Relaxed structures: Fm-3m Cu(100) on P-1 CaGe2O5(10-1)

6 cells of Cu(100) on 1 of CaGe2O5(10-1), with [03-1] along [010]; the film is strained by +4.4% and −2.1% in the plane and −1.2% along its normal. The learned potential PET-MAD placed the film on the substrate, for up to three pairs of terminations. DFT then relaxed up to 6 Å on each side of the interface, with the rest of the substrate held and the rest of the film rigid, and the same atoms of each slab alone.

The interface (8 Ca, 42 Cu, 16 Ge and 40 O atoms), relaxed in r2SCAN+rVV10:
106
Lattice="5.5257 0 0 2.1756 7.0681 0 0 0 43.2" pbc="T T F"
O 0.778 1.974 6.56
O 3.217 0.738 6.764
Ca 5.367 3.921 7.081
Ge 2.259 1.95 7.542
Ca 5.125 0.457 7.779
O 1.735 3.626 8.159
O 4.153 2.581 8.332
O 5.919 5.723 8.697
O 3.092 5.636 8.8
O 1.832 1.094 9.137
Ge 4.49 6.472 9.419
Ge 1.704 4.631 9.7
Ge 4.352 2.732 10.055
O 5.804 3.61 10.508
O 4.674 1.099 10.619
O 2.941 3.534 10.707
O 7.254 5.671 11.19
O 4.657 6.535 11.159
Ca 1.41 1.787 11.528
Ge 6.295 6.966 12.04
Ca 3.489 5.08 12.543
O 0.257 0.261 12.929
O 3.186 1.227 12.859
O 1.992 3.397 13.373
O 4.673 3.24 13.514
O 5.706 5.789 13.501
Ge 6.08 4.145 14.032
Ge 3.237 2.271 14.353
Ge 0.393 0.397 14.674
O 1.8 1.302 15.192
O 2.943 5.821 15.205
O 4.482 1.145 15.333
O 3.288 3.316 15.847
O 6.217 4.282 15.777
Ca 5.161 6.531 16.163
Ge 2.354 4.644 16.665
Ca 5.074 2.757 17.168
O 6.947 5.973 17.484
O 4.018 5.007 17.554
O 3.578 1.075 17.998
O 0.733 0.918 18.139
O 1.766 3.467 18.126
Ge 2.14 1.823 18.657
Ge 6.998 7.017 18.978
Ge 4.14 5.153 19.295
O 4.5 3.498 19.79
O 5.556 6.045 19.809
O 2.711 5.894 19.98
O 4.92 1.02 20.445
O 2.265 1.941 20.398
Ca 6.73 4.206 20.665
Ge 3.924 2.278 21.267
Ca 1.093 0.49 21.916
O 2.996 3.705 22
O 5.59 2.845 22.122
O 3.368 1.126 22.658
O 7.227 5.87 22.893
O 4.341 5.892 23.143
Ge 3.037 4.682 23.449
Ge 5.862 6.803 23.768
Ge 5.768 2.921 23.852
O 0.501 1.278 24.31
O 4.269 3.633 24.495
O 1.692 3.805 24.52
Cu 3.608 0.093 26.141
Cu 5.861 1.201 26.222
Cu 2.51 2.472 26.186
Cu 6.92 4.905 26.255
Cu 3.614 6.032 26.344
Cu 4.664 3.735 26.407
Cu 4.161 1.872 27.946
Cu 1.988 0.748 27.974
Cu 6.377 3.046 27.975
Cu 3.001 4.272 28.03
Cu 5.278 5.444 28.033
Cu 7.441 6.628 27.989
Cu 5.823 1.312 29.745
Cu 4.707 3.659 29.741
Cu 3.619 0.142 29.759
Cu 2.508 2.497 29.76
Cu 6.911 4.844 29.781
Cu 3.592 6.041 29.761
Cu 1.96 0.727 31.505
Cu 4.165 1.905 31.505
Cu 6.369 3.083 31.505
Cu 3.048 4.261 31.505
Cu 5.252 5.439 31.505
Cu 7.457 6.617 31.505
Cu 3.62 0.139 33.235
Cu 5.825 1.317 33.235
Cu 2.503 2.495 33.235
Cu 4.708 3.673 33.235
Cu 6.912 4.851 33.235
Cu 3.591 6.029 33.235
Cu 1.958 0.725 34.992
Cu 4.162 1.903 34.992
Cu 6.367 3.081 34.992
Cu 3.045 4.259 34.992
Cu 5.25 5.437 34.992
Cu 7.455 6.615 34.992
Cu 3.618 0.137 36.686
Cu 5.822 1.315 36.686
Cu 2.501 2.493 36.686
Cu 4.705 3.671 36.686
Cu 6.91 4.849 36.686
Cu 3.589 6.027 36.686

The slab of P-1 CaGe2O5(10-1) alone (8 Ca, 16 Ge and 40 O atoms), relaxed in r2SCAN+rVV10:
64
Lattice="5.5257 0 0 2.1756 7.0681 0 0 0 32" pbc="T T F"
O 0.778 1.974 6.959
O 3.217 0.738 7.163
Ca 5.367 3.921 7.48
Ge 2.259 1.95 7.941
Ca 5.125 0.457 8.178
O 1.735 3.626 8.558
O 4.153 2.581 8.73
O 5.919 5.723 9.096
O 3.092 5.636 9.199
O 1.832 1.094 9.536
Ge 4.49 6.472 9.818
Ge 1.704 4.631 10.099
Ge 4.352 2.732 10.454
O 5.804 3.61 10.907
O 4.674 1.099 11.017
O 2.941 3.534 11.105
O 7.254 5.671 11.588
O 4.657 6.535 11.557
Ca 1.41 1.787 11.927
Ge 6.295 6.966 12.439
Ca 3.489 5.08 12.942
O 0.257 0.261 13.328
O 3.186 1.227 13.258
O 1.992 3.397 13.772
O 4.673 3.24 13.913
O 5.706 5.789 13.899
Ge 6.08 4.145 14.431
Ge 3.237 2.271 14.752
Ge 0.393 0.397 15.072
O 1.8 1.302 15.59
O 2.943 5.821 15.604
O 4.482 1.145 15.732
O 3.288 3.316 16.245
O 6.217 4.282 16.176
Ca 5.161 6.531 16.561
Ge 2.354 4.644 17.064
Ca 5.074 2.757 17.567
O 6.947 5.973 17.883
O 4.018 5.007 17.953
O 3.578 1.075 18.397
O 0.733 0.918 18.538
O 1.766 3.467 18.524
Ge 2.14 1.823 19.056
Ge 6.998 7.017 19.377
Ge 4.129 5.151 19.691
O 4.518 3.493 20.174
O 5.535 6.042 20.239
O 2.688 5.853 20.379
O 2.264 1.972 20.784
O 4.96 0.998 20.852
Ca 6.704 4.141 21.086
Ge 3.959 2.321 21.616
Ca 1.275 0.301 22.375
O 3.01 3.804 22.387
O 5.492 2.805 22.624
O 3.33 1.217 22.917
O 1.91 5.859 23.51
Ge 2.587 4.262 24.034
Ge 6.141 7.062 24.061
O 4.669 6.24 24.187
Ge 5.274 2.814 24.393
O 5.144 1.102 24.866
O 1.277 3.472 24.917
O 3.916 3.71 25.035

The strained slab of Fm-3m Cu(100) alone (42 Cu atoms), relaxed in r2SCAN+rVV10:
42
Lattice="5.5257 0 0 2.1756 7.0681 0 0 0 24" pbc="T T F"
Cu 3.62 0.152 6.753
Cu 5.825 1.329 6.753
Cu 2.503 2.508 6.753
Cu 4.708 3.686 6.753
Cu 6.913 4.864 6.753
Cu 3.591 6.042 6.753
Cu 1.96 0.741 8.46
Cu 4.164 1.919 8.459
Cu 6.369 3.096 8.459
Cu 3.047 4.275 8.459
Cu 5.252 5.453 8.459
Cu 7.456 6.631 8.459
Cu 3.62 0.152 10.238
Cu 5.825 1.33 10.238
Cu 2.504 2.507 10.238
Cu 4.708 3.686 10.238
Cu 6.913 4.864 10.238
Cu 3.591 6.042 10.238
Cu 1.96 0.741 12.001
Cu 4.165 1.919 12.001
Cu 6.369 3.097 12.001
Cu 3.048 4.275 12.001
Cu 5.253 5.453 12.001
Cu 7.457 6.631 12.001
Cu 3.62 0.153 13.731
Cu 5.825 1.331 13.731
Cu 2.504 2.509 13.731
Cu 4.708 3.687 13.731
Cu 6.913 4.865 13.731
Cu 3.591 6.043 13.731
Cu 1.958 0.739 15.488
Cu 4.162 1.917 15.488
Cu 6.367 3.095 15.488
Cu 3.046 4.273 15.488
Cu 5.25 5.451 15.488
Cu 7.455 6.629 15.488
Cu 3.618 0.151 17.182
Cu 5.822 1.329 17.182
Cu 2.501 2.507 17.182
Cu 4.705 3.685 17.182
Cu 6.91 4.863 17.182
Cu 3.589 6.041 17.182

The interface (8 Ca, 42 Cu, 16 Ge and 40 O atoms), relaxed in r2SCAN+rVV10:
106
Lattice="5.5257 0 0 2.1756 7.0681 0 0 0 44.8" pbc="T T F"
O 6.295 5.581 7.241
O 2.91 1.127 7.404
O 3.408 5.849 7.358
Ge 4.946 6.488 7.884
O 5.566 3.049 8.091
Ge 4.091 2.234 8.211
Ge 2.106 5.036 8.237
O 2.804 3.445 8.769
O 4.721 1.014 9.366
O 4.726 6.501 9.653
Ca 1.254 1.926 9.904
O 7.208 5.49 9.887
Ge 6.264 6.972 10.66
Ca 3.514 5.141 11.179
O 3.091 1.228 11.429
O 0.258 0.244 11.499
O 1.998 3.438 11.902
O 4.681 3.247 12.034
O 5.691 5.8 12.102
Ge 6.08 4.145 12.584
Ge 3.237 2.271 12.904
Ge 0.393 0.397 13.225
O 1.8 1.302 13.743
O 2.943 5.821 13.757
O 4.482 1.145 13.884
O 6.217 4.282 14.328
O 3.288 3.316 14.398
Ca 5.161 6.531 14.714
Ge 2.354 4.644 15.217
Ca 5.074 2.757 15.72
O 6.947 5.973 16.036
O 4.018 5.007 16.105
O 3.578 1.075 16.549
O 0.733 0.918 16.691
O 1.766 3.467 16.677
Ge 2.14 1.823 17.209
Ge 6.998 7.017 17.529
Ge 4.154 5.143 17.85
O 4.529 3.499 18.381
O 5.561 6.048 18.368
O 2.717 5.891 18.509
O 4.873 0.993 19.023
O 2.277 1.96 18.953
Ca 6.746 4.209 19.339
Ge 3.93 2.311 19.839
Ca 1.127 0.423 20.358
O 5.583 2.716 20.724
O 2.993 3.638 20.676
O 3.35 1.118 21.233
O 7.304 5.79 21.19
O 4.465 5.665 21.415
Ge 5.891 6.589 21.852
Ge 3.002 4.65 22.178
Ge 5.729 2.816 22.46
O 0.667 1.162 22.882
O 1.583 3.692 23.052
O 4.281 3.497 23.191
O 6.099 6.809 23.584
O 3.008 5.65 23.69
Ge 0.177 0.15 24.349
Ca 2.858 1.917 24.329
Ca 4.929 5.252 24.793
O 1.704 0.228 25.321
O 4.816 1.319 25.39
Cu 6.035 2.099 27.038
Cu 3.889 0.751 27.14
Cu 2.729 3.231 27.242
Cu 7.096 5.427 27.229
Cu 3.792 6.646 27.197
Cu 4.913 4.319 27.393
Cu 5.503 0.214 28.926
Cu 2.166 1.391 28.859
Cu 4.386 2.492 28.939
Cu 5.467 6.163 28.939
Cu 6.595 3.676 28.981
Cu 3.24 4.97 28.991
Cu 3.829 0.801 30.723
Cu 6.051 1.949 30.721
Cu 2.735 3.143 30.711
Cu 4.923 4.326 30.695
Cu 7.106 5.504 30.715
Cu 3.801 6.707 30.722
Cu 5.495 0.205 32.478
Cu 2.174 1.383 32.478
Cu 4.379 2.561 32.478
Cu 6.583 3.739 32.478
Cu 3.262 4.917 32.478
Cu 5.466 6.095 32.478
Cu 3.834 0.795 34.208
Cu 6.039 1.973 34.208
Cu 2.718 3.151 34.208
Cu 4.922 4.329 34.208
Cu 7.127 5.507 34.208
Cu 3.805 6.685 34.208
Cu 5.493 0.203 35.965
Cu 2.172 1.381 35.965
Cu 4.376 2.559 35.965
Cu 6.581 3.737 35.965
Cu 3.26 4.915 35.965
Cu 5.464 6.093 35.965
Cu 3.832 0.792 37.659
Cu 6.036 1.971 37.659
Cu 2.715 3.149 37.659
Cu 4.92 4.327 37.659
Cu 7.124 5.505 37.659
Cu 3.803 6.683 37.659

The slab of P-1 CaGe2O5(10-1) alone (8 Ca, 16 Ge and 40 O atoms), relaxed in r2SCAN+rVV10:
64
Lattice="5.5257 0 0 2.1756 7.0681 0 0 0 32" pbc="T T F"
O 6.295 5.581 6.96
O 2.91 1.127 7.123
O 3.408 5.849 7.078
Ge 4.946 6.488 7.603
O 5.566 3.049 7.81
Ge 4.091 2.234 7.931
Ge 2.106 5.036 7.957
O 2.804 3.445 8.488
O 4.721 1.014 9.085
O 4.726 6.501 9.372
Ca 1.254 1.926 9.623
O 7.208 5.49 9.606
Ge 6.264 6.972 10.379
Ca 3.514 5.141 10.899
O 3.091 1.228 11.149
O 0.258 0.244 11.219
O 1.998 3.438 11.621
O 4.681 3.247 11.754
O 5.691 5.8 11.821
Ge 6.08 4.145 12.303
Ge 3.237 2.271 12.623
Ge 0.393 0.397 12.944
O 1.8 1.302 13.462
O 2.943 5.821 13.476
O 4.482 1.145 13.603
O 6.217 4.282 14.047
O 3.288 3.316 14.117
Ca 5.161 6.531 14.433
Ge 2.354 4.644 14.936
Ca 5.074 2.757 15.439
O 4.018 5.007 15.825
O 6.947 5.973 15.755
O 3.578 1.075 16.269
O 0.733 0.918 16.41
O 1.766 3.467 16.396
Ge 2.14 1.823 16.928
Ge 6.998 7.017 17.249
Ge 4.154 5.143 17.569
O 4.529 3.499 18.101
O 5.561 6.048 18.087
O 2.717 5.891 18.229
O 4.873 0.993 18.742
O 2.277 1.96 18.672
Ca 6.746 4.209 19.058
Ge 3.932 2.315 19.56
Ca 1.113 0.435 20.075
O 5.575 2.755 20.441
O 2.979 3.612 20.415
O 7.286 5.744 20.894
O 3.381 1.113 20.989
O 4.414 5.682 21.092
Ge 5.874 6.543 21.546
Ge 3.004 4.655 21.902
Ge 5.746 2.825 22.178
O 0.673 1.129 22.47
O 1.636 3.631 22.793
O 4.327 3.577 22.913
O 6.06 6.684 23.268
O 2.963 5.663 23.443
Ca 2.934 1.748 23.787
Ge 0.263 0.266 24.058
Ca 4.844 5.379 24.549
O 4.812 1.44 24.863
O 1.749 0.261 25.029
